Relaxed point defects in SnNa2SSe2 (C2/m)

Each is one defect in a periodic cell, named by the atoms that it adds and removes. Nearby atoms may have rearranged, and its site needn't be the most stable one. Unless it was free, the lattice is the bulk crystal's, which may come from another functional.

S in place of one Na atom (Na15S9Se16Sn8, charge +1), loosely relaxed in r2SCAN:
48
Lattice="-5.7499 -5.9451 6.8057 -5.7499 5.9451 6.8057 -8.0583 -5.9451 -6.831" pbc="T T T"
Na -9.2 -5.753 -3.43
Na -5.7 -4.129 -3.407
S -11.334 -5.953 -1.558
Se -8.146 -3.752 -1.618
Se -11.612 -2.148 -1.647
Se -11.779 -9.784 -1.524
Se -4.634 -2.142 -1.444
Sn -10.325 -4.036 -0.092
Sn -10.51 -7.881 -0.046
Na -6.88 -5.851 -0.029
Sn -13.651 -1.948 -0.003
Sn -6.893 -1.948 0.015
Sn -13.847 -9.978 0.053
S -9.373 -6.016 1.332
Se -12.395 -3.857 1.471
Se -5.586 -3.8 1.543
Se -9.042 -2.208 1.534
S -12.818 -0.01 1.5
Se -12.547 -8.095 1.604
S -5.896 -0.047 1.578
Na -11.473 -1.814 3.303
Na -14.957 -7.536 3.379
Na -11.502 -5.95 3.355
Na -8.059 -4.216 3.399
S -14.953 -3.413 3.379
Na -8.057 -0.031 3.393
Na -4.658 1.817 3.395
Na -4.633 -1.809 3.474
Se -14.099 -2.165 4.981
Se -10.53 -3.802 5.239
Se -7.065 -2.203 5.25
S -10.214 -0.047 5.214
Se -7.04 2.152 5.333
S -13.522 -5.985 5.366
S -6.734 -6.017 5.468
Na -16.09 -5.963 6.746
Sn -9.28 1.741 6.69
Na -9.228 -5.847 6.819
Sn -9.216 -1.958 6.768
Na -5.765 -0.021 6.824
Sn -12.575 -4.205 6.9
Se -14.826 -3.797 8.24
Se -11.47 -2.145 8.239
S -8.335 -0.045 8.218
Se -7.97 -3.753 8.414
Se -7.746 3.78 8.605
Na -13.808 -1.844 10.193
Na -10.36 -0.001 10.235

S in place of one Na atom (Na15S9Se16Sn8, charge +3), loosely relaxed in r2SCAN:
48
Lattice="-5.7499 -5.9451 6.8057 -5.7499 5.9451 6.8057 -8.0583 -5.9451 -6.831" pbc="T T T"
S -8.879 -6.444 -3.637
Na -5.779 -4.093 -3.336
Se -8.17 -3.769 -1.586
Se -11.651 -9.724 -1.541
S -11.412 -5.867 -1.488
Se -11.606 -2.091 -1.548
Se -4.677 -2.137 -1.483
Sn -10.502 -7.74 -0.098
Sn -10.351 -3.989 -0.052
Sn -13.752 -2.033 -0.076
Na -6.962 -5.946 -0.036
Sn -6.937 -1.993 -0.038
Na -3.409 0.018 0.058
S -9.47 -5.926 1.401
Se -12.55 -8.125 1.542
Se -12.59 -3.79 1.519
Se -9.106 -2.147 1.513
Se -5.602 -3.791 1.558
S -5.945 -0.106 1.561
Se -2.013 -1.866 1.851
S -12.996 -0.112 1.989
Na -8.067 -4.159 3.334
Na -8.109 0.058 3.31
Na -14.923 -7.724 3.385
Na -11.473 -5.961 3.379
Na -14.952 -4.26 3.381
Na -11.39 -1.945 3.402
Na -4.609 -1.776 3.447
Na -4.553 1.817 3.402
Se -14.041 -1.891 4.889
Se -7.101 -2.094 5.163
S -10.206 -0.102 5.218
S -13.499 -5.93 5.294
Se -10.45 -3.84 5.278
Se -7.148 2.239 5.334
S -6.581 -5.918 5.542
Sn -9.431 1.709 6.642
Na -15.932 -5.914 6.674
Sn -5.86 -3.755 6.706
Sn -9.205 -1.959 6.84
Na -5.815 0.029 6.803
Sn -12.431 -4.241 6.927
Se -14.742 -3.638 8.047
S -8.313 0.055 8.237
Se -11.401 -2.152 8.313
Se -7.919 -3.715 8.363
Na -13.844 -1.777 10.138
Na -10.364 0.004 10.219

S in place of one Na atom (Na15S9Se16Sn8, charge -1), loosely relaxed in r2SCAN:
48
Lattice="-5.7499 -5.9451 6.8057 -5.7499 5.9451 6.8057 -8.0583 -5.9451 -6.831" pbc="T T T"
S -7.872 -5.928 -3.891
Na -5.838 -4.136 -3.313
Se -11.62 -9.723 -1.626
Se -11.617 -2.162 -1.631
Se -4.753 -2.167 -1.523
S -11.31 -5.941 -1.422
Se -8.189 -3.747 -1.396
Sn -10.404 -7.864 0.027
Na -13.821 -5.942 0.007
Sn -10.407 -4.021 0.035
Na -6.926 -5.949 0.075
Sn -6.946 -1.926 0.057
S -12.842 0.004 1.076
Se -12.592 -8.143 1.526
S -9.464 -5.945 1.536
Se -12.6 -3.744 1.521
S -6.005 0.004 1.497
Se -5.653 -3.755 1.634
Se -9.176 -2.105 1.608
Na -14.945 -7.818 3.401
Na -11.542 -5.942 3.398
Na -14.955 -4.089 3.397
Na -8.128 -4.141 3.384
Na -4.481 -1.725 3.396
Na -8.148 0.006 3.377
Na -4.489 1.73 3.404
Na -11.595 -1.798 3.474
S -6.801 -5.944 5.147
Se -7.045 -2.083 5.186
Se -7.058 2.093 5.187
S -13.581 -5.944 5.322
Se -10.513 -3.765 5.276
Se -13.937 -2.201 5.393
S -10.162 0.003 5.419
Sn -5.847 -3.94 6.608
Sn -5.843 3.946 6.603
Na -15.998 -5.946 6.682
Na -9.234 -5.941 6.774
Sn -12.702 -4.011 6.862
Sn -9.221 -1.937 6.853
Sn -9.223 1.942 6.86
Se -7.951 -3.791 8.301
S -8.259 0.001 8.327
Se -7.943 3.793 8.302
Se -14.933 -3.836 8.407
Se -11.397 -2.189 8.438
Na -13.878 -1.8 10.183
Na -10.373 0.001 10.198

S in place of one Na atom (Na15S9Se16Sn8, charge -3), loosely relaxed in r2SCAN:
48
Lattice="-5.7499 -5.9451 6.8057 -5.7499 5.9451 6.8057 -8.0583 -5.9451 -6.831" pbc="T T T"
S -7.864 -6.042 -4.021
Na -5.949 -4.121 -3.401
Se -11.435 -2.188 -1.753
Se -11.605 -9.72 -1.609
S -11.284 -5.944 -1.451
Se -4.784 -2.195 -1.549
Se -8.127 -3.794 -1.407
Sn -10.417 -7.844 0.048
Sn -10.42 -3.992 -0.016
Na -3.452 -0.045 -0.029
Sn -6.952 -1.964 0.075
S -12.585 0.398 1.094
Se -12.625 -7.976 1.531
S -9.37 -5.96 1.49
S -6.009 -0.012 1.507
Se -12.495 -3.909 1.634
Se -5.755 -3.835 1.646
Se -2.406 -2.209 1.579
Se -9.197 -2.075 1.61
Na -14.957 -4.063 3.348
Na -14.88 -7.88 3.381
Na -11.477 -5.972 3.387
Na -8.156 -4.08 3.375
Na -4.572 -1.793 3.399
Na -8.191 0.036 3.398
Na -4.515 1.726 3.446
Na -11.604 -1.848 3.464
S -6.87 -5.776 5.104
Se -7.049 -1.991 5.196
Se -7.119 2.028 5.178
S -13.547 -5.933 5.331
Se -10.499 -3.785 5.31
Se -13.94 -2.192 5.348
S -10.225 -0.04 5.447
Na -15.965 -5.983 6.62
Sn -5.885 -3.923 6.566
Sn -5.788 3.977 6.726
Na -5.77 0.077 6.826
Sn -12.723 -4.006 6.862
Sn -9.219 -1.945 6.883
Na -12.68 -0.049 6.869
Sn -9.242 1.925 6.867
Se -7.949 -3.819 8.305
Se -14.931 -3.83 8.422
S -8.292 -0.031 8.357
Se -11.408 -2.215 8.465
Na -13.841 -1.795 10.248
Na -10.382 -0.02 10.275

S in place of one Na atom (Na15S9Se16Sn8, charge +2, atomic moments summing to 0.7 μB), relaxed in r2SCAN:
48
Lattice="-5.7499 -5.9451 6.8057 -5.7499 5.9451 6.8057 -8.0583 -5.9451 -6.831" pbc="T T T"
Na -9.198 -5.745 -3.434
Na -5.695 -4.134 -3.399
Se -8.137 -3.762 -1.621
Se -11.589 -2.19 -1.633
Se -11.713 -9.736 -1.545
S -11.317 -5.954 -1.512
Se -4.631 -2.141 -1.444
Sn -10.289 -4.039 -0.069
Sn -10.519 -7.87 -0.011
Na -6.876 -5.851 -0.019
Sn -6.886 -1.969 0.003
Sn -13.647 -1.928 -0.038
S -9.388 -6.015 1.352
Se -12.466 -3.811 1.49
Se -9.05 -2.217 1.532
S -12.829 -0.014 1.458
Se -12.572 -8.13 1.59
Se -5.589 -3.804 1.564
S -5.921 -0.056 1.573
Na -11.436 -1.789 3.289
Na -14.956 -7.539 3.38
Na -11.507 -5.961 3.367
Na -8.056 -4.22 3.399
S -14.96 -3.426 3.383
Na -8.057 -0.032 3.394
Na -4.668 1.809 3.383
Na -4.672 -1.781 3.481
Se -14.045 -2.176 4.921
Se -10.526 -3.803 5.221
S -10.193 -0.056 5.216
Se -7.055 -2.214 5.26
S -13.516 -5.989 5.372
S -6.72 -6.008 5.445
Se -7.046 2.186 5.359
Na -16.068 -5.96 6.733
Sn -9.307 1.74 6.704
Na -9.232 -5.846 6.806
Sn -9.223 -1.971 6.78
Na -5.791 -0.016 6.837
Sn -12.551 -4.204 6.89
Sn -5.816 -4.041 6.864
Se -14.822 -3.762 8.216
Se -11.471 -2.142 8.237
S -8.342 -0.046 8.216
Se -7.974 -3.761 8.409
Se -7.798 3.764 8.658
Na -13.806 -1.838 10.193
Na -10.349 -0.014 10.233

S in place of one Na atom (Na15S9Se16Sn8, charge -2, atomic moments summing to 0.6 μB), loosely relaxed in r2SCAN:
48
Lattice="-5.7499 -5.9451 6.8057 -5.7499 5.9451 6.8057 -8.0583 -5.9451 -6.831" pbc="T T T"
S -7.868 -5.957 -3.897
Na -5.858 -4.141 -3.32
Se -11.578 -2.127 -1.681
Se -4.753 -2.173 -1.524
S -11.341 -5.933 -1.41
Se -8.164 -3.748 -1.41
Sn -10.418 -7.879 0.03
Na -13.821 -5.938 0.022
Sn -10.415 -4.007 0.031
Na -6.932 -5.946 0.074
Sn -6.958 -1.926 0.064
S -12.831 0.021 1.064
S -9.434 -5.941 1.523
S -5.978 -0.002 1.49
Se -12.616 -8.107 1.576
Se -12.61 -3.78 1.57
Se -5.657 -3.757 1.637
Se -9.182 -2.075 1.629
Na -14.938 -7.827 3.394
Na -11.534 -5.942 3.379
Na -14.955 -4.053 3.396
Na -8.133 -4.126 3.386
Na -4.469 -1.735 3.414
Na -8.144 0.005 3.374
Na -4.482 1.732 3.412
Na -11.593 -1.808 3.476
Se -17.354 -3.827 5.141
S -6.824 -5.934 5.155
Se -7.05 -2.043 5.17
Se -7.064 2.05 5.167
S -13.582 -5.941 5.321
Se -10.506 -3.769 5.281
Se -13.913 -2.189 5.383
S -10.184 0.002 5.426
Sn -5.834 -3.919 6.603
Sn -5.821 3.929 6.595
Na -15.998 -5.95 6.681
Na -9.222 -5.942 6.77
Sn -12.714 -4.012 6.868
Sn -9.218 -1.934 6.851
Sn -9.215 1.942 6.856
Se -7.966 -3.787 8.299
S -8.266 0.004 8.328
Se -7.968 3.796 8.301
Se -14.932 -3.874 8.429
Se -11.401 -2.186 8.441
Na -13.878 -1.818 10.187
Na -10.39 -0.001 10.207

Se in place of one Na atom (Na15S8Se17Sn8, charge +1), relaxed in r2SCAN:
48
Lattice="-5.7499 -5.9451 6.8057 -5.7499 5.9451 6.8057 -8.0583 -5.9451 -6.831" pbc="T T T"
Na -9.204 -5.775 -3.436
Na -5.708 -4.129 -3.424
Se -11.6 -2.13 -1.682
S -11.329 -5.955 -1.569
Se -8.145 -3.746 -1.633
Se -11.783 -9.781 -1.526
Se -4.644 -2.128 -1.481
Sn -10.321 -4.028 -0.113
Sn -10.521 -7.864 -0.024
Na -6.879 -5.843 -0.021
Sn -6.881 -1.954 0.012
Sn -13.643 -1.926 -0.037
Sn -13.851 -9.972 0.059
S -9.373 -6.001 1.344
Se -12.396 -3.855 1.463
Se -5.583 -3.794 1.549
Se -9.043 -2.187 1.52
S -12.828 -0.01 1.499
Se -12.563 -8.076 1.625
S -5.902 -0.04 1.556
Na -11.479 -1.808 3.298
Na -14.955 -7.537 3.366
Na -11.492 -5.941 3.355
Na -8.058 -4.192 3.385
Se -14.955 -3.519 3.372
Na -8.056 -0.027 3.389
Na -4.656 1.816 3.39
Na -4.632 -1.807 3.467
Se -14.073 -2.139 5.048
Se -10.53 -3.795 5.223
Se -7.069 -2.19 5.25
S -10.216 -0.041 5.217
Se -7.043 2.16 5.321
S -13.522 -5.971 5.367
S -6.74 -5.999 5.445
Na -16.098 -5.957 6.749
Sn -9.294 1.769 6.681
Na -9.233 -5.844 6.804
Sn -9.227 -1.957 6.758
Na -5.766 -0.021 6.813
Sn -12.571 -4.172 6.893
Se -14.826 -3.788 8.245
S -8.342 -0.024 8.208
Se -11.461 -2.128 8.257
Se -7.971 -3.749 8.41
Se -7.771 3.805 8.526
Na -13.806 -1.831 10.185
Na -10.368 0.006 10.232

Se in place of one Na atom (Na15S8Se17Sn8, charge +3), loosely relaxed in r2SCAN:
48
Lattice="-5.7499 -5.9451 6.8057 -5.7499 5.9451 6.8057 -8.0583 -5.9451 -6.831" pbc="T T T"
Se -8.958 -6.347 -3.589
Na -5.733 -4.091 -3.415
Se -8.177 -3.778 -1.624
Se -11.603 -2.106 -1.557
Se -11.628 -9.764 -1.521
S -11.347 -5.902 -1.542
Se -4.677 -2.145 -1.51
Sn -10.489 -7.769 -0.082
Sn -10.347 -4.014 -0.06
Sn -13.746 -2.004 -0.052
Na -6.953 -5.945 -0.039
Sn -6.934 -2.004 -0.048
Na -3.424 0.002 0.038
S -9.458 -5.95 1.395
Se -12.57 -8.095 1.533
Se -12.589 -3.83 1.491
Se -5.606 -3.798 1.531
Se -9.092 -2.186 1.523
S -5.928 -0.13 1.571
Se -2.069 -1.906 1.817
S -12.943 -0.093 1.845
Na -8.101 0.032 3.321
Na -14.94 -7.708 3.369
Na -11.482 -5.949 3.374
Na -14.954 -4.25 3.37
Na -8.057 -4.182 3.358
Na -11.41 -1.95 3.353
Na -4.577 1.81 3.416
Na -4.624 -1.838 3.463
Se -13.998 -1.924 4.925
Se -7.092 -2.12 5.156
S -10.216 -0.116 5.186
S -13.504 -5.923 5.324
Se -10.469 -3.835 5.268
Se -7.137 2.242 5.333
S -6.606 -5.934 5.496
Sn -9.425 1.701 6.609
Na -15.947 -5.942 6.718
Sn -5.844 -3.806 6.722
Sn -9.223 -1.969 6.811
Na -5.815 0.013 6.764
Sn -12.441 -4.246 6.952
Se -14.759 -3.66 8.108
S -8.323 0.034 8.207
Se -11.418 -2.163 8.316
Se -7.931 -3.733 8.363
Na -13.833 -1.784 10.155
Na -10.362 -0.02 10.203

Se in place of one Na atom (Na15S8Se17Sn8, charge -1), loosely relaxed in r2SCAN:
48
Lattice="-5.7499 -5.9451 6.8057 -5.7499 5.9451 6.8057 -8.0583 -5.9451 -6.831" pbc="T T T"
Se -8.053 -5.93 -3.827
Na -5.858 -4.14 -3.317
Se -11.607 -9.726 -1.624
Se -11.607 -2.16 -1.634
Se -4.769 -2.167 -1.524
S -11.283 -5.936 -1.422
Se -8.178 -3.741 -1.378
Sn -10.405 -7.865 0.044
Na -13.806 -5.939 -0.025
Na -6.93 -5.946 0.088
Sn -10.403 -4.015 0.054
Sn -6.943 -1.916 0.085
S -12.842 0.004 1.045
Se -12.604 -8.14 1.52
Se -12.612 -3.745 1.515
S -5.988 -0.001 1.522
S -9.473 -5.946 1.557
Se -5.631 -3.754 1.629
Se -9.175 -2.107 1.634
Na -14.952 -7.848 3.399
Na -11.547 -5.942 3.412
Na -14.955 -4.062 3.4
Na -8.106 -4.141 3.379
Na -4.485 -1.741 3.409
Na -8.159 0.007 3.371
Na -4.461 1.74 3.404
Na -11.604 -1.794 3.473
S -6.791 -5.944 5.127
Se -7.039 -2.068 5.148
Se -7.047 2.074 5.148
S -13.577 -5.942 5.342
Se -10.522 -3.768 5.274
Se -13.928 -2.207 5.415
S -10.167 0.005 5.412
Sn -5.851 -3.929 6.575
Sn -5.852 3.937 6.571
Na -15.991 -5.947 6.711
Na -9.229 -5.943 6.767
Sn -9.213 -1.935 6.833
Sn -9.208 1.941 6.839
Sn -12.693 -4.019 6.894
Se -7.95 -3.796 8.282
S -8.244 0 8.3
Se -7.945 3.797 8.285
Se -14.934 -3.831 8.425
Se -11.381 -2.187 8.444
Na -13.876 -1.81 10.191
Na -10.342 0.006 10.184

Se in place of one Na atom (Na15S8Se17Sn8, charge -3), loosely relaxed in r2SCAN:
48
Lattice="-5.7499 -5.9451 6.8057 -5.7499 5.9451 6.8057 -8.0583 -5.9451 -6.831" pbc="T T T"
Se -8.863 -5.935 -3.784
Na -5.774 -4.034 -3.389
Se -11.404 -2.152 -1.783
Se -4.712 -2.122 -1.574
S -11.237 -6.004 -1.535
Se -8.038 -3.789 -1.537
Sn -10.383 -3.997 -0.057
Sn -10.349 -7.885 0
Sn -6.931 -1.982 0.019
S -9.368 -5.992 1.437
Se -12.577 -8.03 1.488
S -5.983 -0.021 1.451
Se -12.496 -3.957 1.629
Se -5.731 -3.841 1.622
Se -2.347 -2.183 1.561
Se -9.178 -2.116 1.6
S -12.941 0.239 1.631
Na -14.95 -4.113 3.317
Na -14.865 -7.805 3.359
Na -11.452 -5.978 3.391
Na -8.087 -4.091 3.392
Na -4.553 -1.863 3.415
Na -11.62 -1.838 3.381
Na -8.123 -0.016 3.365
Na -4.581 1.763 3.433
Se -7.051 2.019 5.123
S -6.785 -5.818 5.188
Se -10.486 -3.786 5.231
Se -6.956 -2.039 5.17
S -13.571 -5.959 5.306
Se -17.355 -3.868 5.285
Se -13.866 -2.245 5.295
S -10.191 -0.027 5.379
Na -16.01 -6.011 6.694
Sn -5.87 -3.945 6.682
Sn -5.734 3.901 6.673
Na -9.19 -5.957 6.774
Sn -12.686 -4.042 6.817
Sn -9.191 -1.921 6.806
Na -12.66 -0.03 6.818
Na -5.751 0.043 6.801
Sn -9.2 1.933 6.846
Se -8.051 -3.752 8.332
S -8.252 -0.025 8.335
Se -14.938 -3.866 8.397
Se -11.425 -2.189 8.393
Na -13.812 -1.833 10.205
Na -10.373 -0.027 10.208

Se in place of one Na atom (Na15S8Se17Sn8, charge +2, atomic moments summing to 0.7 μB), loosely relaxed in r2SCAN:
48
Lattice="-5.7499 -5.9451 6.8057 -5.7499 5.9451 6.8057 -8.0583 -5.9451 -6.831" pbc="T T T"
Na -9.204 -5.767 -3.436
Na -5.696 -4.129 -3.404
Se -11.702 -9.725 -1.565
Se -8.14 -3.756 -1.629
Se -11.599 -2.184 -1.629
S -11.316 -5.949 -1.516
Se -4.641 -2.128 -1.467
Sn -10.288 -4.034 -0.084
Sn -10.497 -7.862 -0.017
Na -6.875 -5.844 -0.021
Sn -6.888 -1.962 -0.007
Sn -13.671 -1.917 -0.045
S -9.388 -5.997 1.354
Se -12.477 -3.796 1.5
Se -9.061 -2.199 1.516
S -12.836 -0.008 1.454
S -5.938 -0.042 1.547
Se -12.564 -8.124 1.573
Se -5.6 -3.795 1.555
Na -11.437 -1.777 3.302
Na -14.959 -7.577 3.365
Na -11.494 -5.95 3.361
Na -8.056 -4.193 3.389
Se -14.961 -3.559 3.374
Na -8.058 -0.024 3.39
Na -4.667 1.812 3.378
Na -4.674 -1.773 3.46
Se -14.015 -2.159 4.973
Se -10.514 -3.795 5.216
S -10.18 -0.041 5.231
S -13.53 -5.966 5.347
Se -7.049 -2.2 5.264
Se -7.048 2.19 5.34
S -6.726 -5.991 5.426
Na -16.082 -5.951 6.735
Sn -9.3 1.776 6.711
Na -9.237 -5.842 6.8
Sn -9.225 -1.962 6.778
Na -5.78 -0.004 6.823
Sn -12.562 -4.168 6.867
Sn -5.82 -4.037 6.864
Se -14.824 -3.763 8.222
Se -11.462 -2.13 8.243
S -8.333 -0.021 8.227
Se -7.976 -3.758 8.401
Se -7.83 3.785 8.595
Na -13.805 -1.826 10.179
Na -10.366 -0.009 10.226

Se in place of one Na atom (Na15S8Se17Sn8, charge -2, atomic moments summing to 0.7 μB), loosely relaxed in r2SCAN:
48
Lattice="-5.7499 -5.9451 6.8057 -5.7499 5.9451 6.8057 -8.0583 -5.9451 -6.831" pbc="T T T"
Se -8.688 -5.96 -3.844
Na -5.842 -4.112 -3.396
Se -11.475 -2.149 -1.665
Se -4.747 -2.158 -1.583
S -11.218 -5.965 -1.487
Se -8.099 -3.767 -1.484
Sn -10.377 -7.879 0.026
Sn -10.375 -4.018 0.001
Sn -6.931 -1.95 0.043
S -12.918 0.133 1.42
Se -12.598 -8.06 1.52
S -9.38 -5.969 1.476
Se -2.292 -2.18 1.541
S -5.983 -0.014 1.483
Se -12.542 -3.881 1.57
Se -5.689 -3.811 1.612
Se -9.183 -2.128 1.621
Na -14.949 -4.123 3.34
Na -14.919 -7.795 3.378
Na -11.484 -5.958 3.387
Na -8.087 -4.125 3.39
Na -11.628 -1.828 3.395
Na -4.52 -1.816 3.429
Na -8.134 -0.01 3.365
Na -4.531 1.781 3.426
Se -6.991 -2.057 5.143
Se -7.032 2.041 5.12
S -6.755 -5.885 5.192
Se -17.331 -3.851 5.248
Se -10.497 -3.789 5.227
S -13.568 -5.951 5.324
Se -13.895 -2.231 5.326
S -10.18 -0.023 5.364
Sn -5.843 -3.925 6.641
Sn -5.783 3.898 6.636
Na -15.992 -5.978 6.726
Na -9.201 -5.963 6.769
Sn -12.682 -4.034 6.845
Sn -9.2 -1.948 6.803
Na -12.658 -0.026 6.824
Na -5.749 0.02 6.784
Sn -9.211 1.93 6.818
Se -8.008 -3.787 8.336
S -8.257 -0.027 8.289
Se -14.934 -3.842 8.421
Se -11.402 -2.181 8.405
Na -13.832 -1.819 10.206
Na -10.353 -0.018 10.183

Se in place of one Na atom (Na15S8Se17Sn8, charge -4, atomic moments summing to 0.6 μB), loosely relaxed in r2SCAN:
48
Lattice="-5.7499 -5.9451 6.8057 -5.7499 5.9451 6.8057 -8.0583 -5.9451 -6.831" pbc="T T T"
Se -8.996 -5.925 -3.669
Na -5.766 -4.038 -3.397
Se -11.416 -2.124 -1.77
S -11.26 -5.978 -1.555
Se -8.037 -3.795 -1.561
Se -4.703 -2.126 -1.582
Sn -10.364 -7.893 -0.025
Sn -10.386 -3.993 -0.047
Sn -6.936 -1.979 0.002
S -9.345 -5.977 1.422
S -5.971 -0.015 1.422
Se -12.542 -7.996 1.538
Se -12.505 -3.954 1.628
Se -5.731 -3.841 1.614
Se -2.363 -2.182 1.566
Se -9.172 -2.093 1.606
S -12.964 0.104 1.838
Na -14.876 -7.812 3.337
Na -14.943 -4.109 3.325
Na -11.435 -5.977 3.372
Na -8.087 -4.095 3.386
Na -11.556 -1.868 3.388
Na -4.566 -1.864 3.428
Na -8.098 0.001 3.37
Na -4.578 1.793 3.431
S -6.825 -5.888 5.141
Se -7.03 2.026 5.13
Se -17.263 -3.883 5.195
Se -10.47 -3.812 5.223
Se -6.977 -2.032 5.154
S -13.568 -5.959 5.284
Se -13.83 -2.21 5.252
S -10.195 -0.013 5.38
Na -16.008 -6.004 6.685
Sn -5.831 -3.979 6.687
Sn -5.75 3.95 6.69
Na -9.176 -5.95 6.768
Sn -12.69 -4.02 6.796
Sn -9.186 -1.929 6.809
Na -12.658 -0.026 6.802
Na -5.758 0.029 6.808
Sn -9.19 1.93 6.839
S -8.247 -0.014 8.341
Se -14.939 -3.88 8.384
Se -8.092 -3.755 8.357
Se -11.458 -2.168 8.396
Na -13.824 -1.842 10.191
Na -10.383 -0.022 10.213

Na in place of one S atom (Na17S7Se16Sn8, charge +1), loosely relaxed in r2SCAN:
48
Lattice="-5.7499 -5.9451 6.8057 -5.7499 5.9451 6.8057 -8.0583 -5.9451 -6.831" pbc="T T T"
Na -9.398 -5.957 -3.343
Na -5.651 -3.895 -3.004
Se -11.558 -2.309 -1.743
Se -8.149 -3.863 -1.574
S -11.392 -6.04 -1.459
Se -4.622 -2.027 -1.381
Sn -10.419 -4.043 -0.062
Sn -10.384 -7.905 -0.026
Na -13.847 -5.908 0.049
Sn -6.892 -1.965 0.028
Na -3.372 -0.017 0.135
Sn -13.73 -1.833 0.186
Na -11.867 0.722 1.115
S -9.404 -6.013 1.393
Se -9.207 -2.09 1.447
Se -12.585 -8.328 1.492
S -6.049 -0.007 1.523
Se -12.474 -3.927 1.629
Se -5.731 -3.835 1.571
Se -2.294 -2.189 1.792
Na -11.391 -6.023 3.301
Na -14.892 -4.223 3.319
Na -8.153 -4.093 3.299
Na -14.908 -7.834 3.352
Na -4.641 -1.865 3.402
Na -8.148 0.177 3.375
Na -4.732 1.7 3.44
Na -11.422 -2.016 3.546
Se -7.179 -1.859 5.119
S -13.365 -5.988 5.189
S -6.856 -5.747 5.15
Se -13.953 -2.256 5.227
Se -17.451 -3.952 5.273
S -10.182 0.066 5.345
Se -10.391 -3.823 5.367
Se -6.981 2.322 5.439
Na -15.731 -6.213 6.187
Sn -6.083 -3.751 6.33
Sn -12.643 -4.076 6.795
Sn -9.327 -1.861 6.838
Na -12.689 -0.05 6.794
Sn -9.19 2.008 6.939
Se -14.963 -3.915 8.283
Se -7.837 -3.785 8.28
S -8.339 -0.038 8.319
Se -11.464 -2.21 8.395
Na -13.831 -1.787 10.204
Na -10.437 -0.091 10.231

Na in place of one S atom (Na17S7Se16Sn8, charge +3), loosely relaxed in r2SCAN:
48
Lattice="-5.7499 -5.9451 6.8057 -5.7499 5.9451 6.8057 -8.0583 -5.9451 -6.831" pbc="T T T"
Na -9.391 -5.962 -3.274
Na -5.628 -3.97 -3.16
Se -8.163 -3.763 -1.565
Se -11.67 -2.128 -1.572
Se -11.677 -9.755 -1.524
S -11.397 -5.938 -1.414
Se -4.622 -2.1 -1.413
Sn -10.349 -4.002 -0.051
Sn -10.349 -7.867 -0.021
Na -13.852 -5.934 0.042
Na -6.945 -5.946 0.016
Sn -6.877 -1.898 0.006
Na -3.408 -0.008 0.164
Na -11.871 -0.449 0.915
S -9.432 -5.923 1.446
Se -9.23 -2.018 1.434
Se -12.555 -3.574 1.538
S -6.03 -0.012 1.523
Se -12.534 -8.203 1.572
Se -5.738 -3.777 1.608
Na -11.38 -5.927 3.322
Na -14.87 -4.143 3.345
Na -8.159 -4.074 3.322
Na -8.189 -0.023 3.284
Na -14.893 -7.733 3.37
Na -4.64 -1.785 3.397
Na -4.632 1.757 3.4
Na -11.385 -2.005 3.75
Se -7.184 1.994 5.127
S -13.303 -5.934 5.16
Se -13.924 -2.174 5.242
Se -7.128 -2.04 5.182
S -10.216 -0.012 5.338
Se -10.361 -3.879 5.412
S -6.538 -5.956 5.603
Na -15.604 -5.836 6.191
Sn -5.981 3.646 6.554
Sn -5.899 -3.677 6.656
Sn -12.622 -4.039 6.838
Sn -9.287 -1.91 6.869
Sn -9.334 1.891 6.876
Se -14.952 -3.885 8.256
S -8.33 0 8.295
Se -7.855 -3.773 8.41
Se -11.438 -2.176 8.416
Se -7.892 3.733 8.376
Na -13.892 -1.84 10.116
Na -10.42 0.02 10.219

Na in place of one S atom (Na17S7Se16Sn8, charge -1), loosely relaxed in r2SCAN:
48
Lattice="-5.7499 -5.9451 6.8057 -5.7499 5.9451 6.8057 -8.0583 -5.9451 -6.831" pbc="T T T"
Na -9.449 -5.967 -3.356
Na -5.667 -3.956 -3.257
Se -11.576 -9.603 -1.768
Se -11.421 -2.034 -1.652
Se -8.134 -3.802 -1.587
S -11.426 -5.875 -1.464
Se -4.662 -2.132 -1.448
Sn -10.462 -7.857 -0.063
Sn -10.408 -3.974 -0.06
Na -6.923 -5.958 -0.04
Sn -6.888 -1.908 -0.022
Na -13.815 -5.888 0.125
Na -3.465 0.004 0.113
Na -11.735 -0.911 1.009
S -9.357 -5.949 1.326
Se -5.787 -3.816 1.55
Se -9.125 -2.037 1.486
S -6.032 0.008 1.533
Se -12.464 -8.036 1.632
Se -12.378 -3.721 1.702
Se -2.435 -2.145 1.656
Na -14.9 -4.047 3.24
Na -14.89 -7.784 3.336
Na -11.34 -5.916 3.273
Na -8.12 -4.038 3.363
Na -4.753 -1.749 3.382
Na -8.076 -0.026 3.466
Na -4.629 1.922 3.485
Na -11.406 -2.01 3.825
S -7.051 -5.906 4.978
S -13.32 -5.93 5.178
Se -13.925 -2.146 5.203
Se -7.123 2.094 5.288
Se -10.368 -3.882 5.426
Se -6.991 -2.167 5.43
S -10.161 -0.037 5.364
Na -15.716 -5.67 6.076
Sn -6.14 4.195 6.601
Sn -5.78 -4.199 6.822
Sn -12.636 -4.015 6.826
Sn -9.177 -1.985 6.943
Sn -9.284 1.923 6.908
Se -14.965 -3.896 8.227
Se -11.492 -2.128 8.379
S -8.35 0.017 8.38
Se -8.076 -3.81 8.53
Na -13.892 -1.842 10.108
Na -10.476 0.035 10.275
